Relaxed structures: Im-3m Nb(110) on Im-3m W(111)

7 cells of Nb(110) on 3 of W(111), with [1-10] along [10-1]; the film is strained by +0.7% and −4.1% in the plane and +3.1% along its normal. The learned potential PET-MAD placed the film on the substrate, for up to three pairs of terminations. DFT then relaxed up to 6 Å on each side of the interface, with the rest of the substrate held and the rest of the film rigid, and the same atoms of each slab alone.

The interface (Nb35W39), relaxed in r2SCAN+rVV10:
74
Lattice="4.4673 0 0 -2.2336 11.6064 0 0 0 35.84" pbc="T T F"
W 2.238 3.865 6.87
W 0.005 7.734 6.87
W -2.229 11.603 6.87
W 2.24 1.286 7.6
W 0.007 5.154 7.6
W 2.24 9.023 7.6
W 0.004 2.573 8.387
W 2.238 6.442 8.387
W 0.004 10.311 8.387
W 2.238 3.867 9.357
W 0.004 7.735 9.357
W -2.23 11.604 9.357
W 2.237 1.288 10.273
W 0.003 5.157 10.273
W 2.237 9.025 10.273
W 0.002 2.579 11.183
W 2.235 6.447 11.183
W 0.002 10.316 11.183
W 0 0 12.106
W 2.234 3.869 12.106
W 0 7.738 12.106
W 2.234 1.28 13.024
W 0 5.163 13.028
W 2.233 9.021 13.035
W 0 2.581 13.92
W 2.234 6.448 13.93
W 0.001 10.306 13.932
W -0.001 0.007 14.818
W 2.232 3.86 14.804
W -0.003 7.736 14.856
W 2.233 1.296 15.717
W 0.001 5.146 15.757
W 2.233 9.017 15.763
W -0.002 2.561 16.696
W 2.232 6.424 16.658
W -0.001 10.325 16.67
W 2.233 3.925 17.488
W -0.001 7.71 17.499
W 2.236 11.584 17.477
Nb 2.234 1.563 18.555
Nb 2.235 9.053 18.732
Nb 0 4.293 19.154
Nb 2.239 5.95 19.461
Nb -0.003 10.515 19.472
Nb -0.004 0.891 19.895
Nb 0.005 7.421 20.003
Nb 2.232 3.909 21.69
Nb 2.227 0.662 21.867
Nb 0.001 5.513 21.944
Nb -0.005 2.371 22.001
Nb 2.235 7.266 21.971
Nb -0.004 8.993 22.02
Nb 2.233 10.558 21.957
Nb -0.005 0.598 24.328
Nb 2.228 2.256 24.328
Nb -0.005 3.914 24.328
Nb 2.228 5.572 24.328
Nb -0.005 7.23 24.328
Nb 2.228 8.889 24.328
Nb -0.005 10.546 24.328
Nb 2.228 0.597 26.739
Nb -0.005 2.255 26.739
Nb 2.228 3.913 26.739
Nb -0.005 5.572 26.739
Nb 2.228 7.23 26.739
Nb -0.005 8.888 26.739
Nb 2.228 10.546 26.739
Nb -0.007 0.595 29.023
Nb 2.226 2.253 29.023
Nb -0.007 3.911 29.023
Nb 2.226 5.569 29.023
Nb -0.007 7.227 29.023
Nb 2.226 8.885 29.023
Nb -0.007 10.543 29.023

The strained slab of Im-3m Nb(110) alone (Nb35), relaxed in r2SCAN+rVV10:
35
Lattice="4.4673 0 0 -2.2336 11.6064 0 0 0 22.4" pbc="T T F"
Nb 0.015 0.569 6.481
Nb 2.249 2.227 6.481
Nb 0.015 3.885 6.481
Nb 2.249 5.543 6.481
Nb 0.015 7.201 6.481
Nb 2.249 8.859 6.481
Nb 0.016 10.517 6.481
Nb 2.248 0.57 8.787
Nb 0.015 2.228 8.787
Nb 2.248 3.886 8.787
Nb 0.015 5.544 8.787
Nb 2.248 7.202 8.787
Nb 0.015 8.86 8.787
Nb 2.248 10.518 8.787
Nb 0.015 0.57 11.198
Nb 2.248 2.228 11.198
Nb 0.015 3.886 11.198
Nb 2.249 5.544 11.198
Nb 0.015 7.202 11.198
Nb 2.248 8.86 11.198
Nb 0.015 10.518 11.198
Nb 2.248 0.569 13.608
Nb 0.015 2.227 13.608
Nb 2.248 3.885 13.608
Nb 0.015 5.543 13.608
Nb 2.248 7.201 13.608
Nb 0.015 8.859 13.608
Nb 2.248 10.518 13.608
Nb 0.013 0.567 15.893
Nb 2.246 2.225 15.893
Nb 0.013 3.883 15.893
Nb 2.246 5.541 15.893
Nb 0.013 7.199 15.893
Nb 2.246 8.857 15.893
Nb 0.013 10.515 15.893
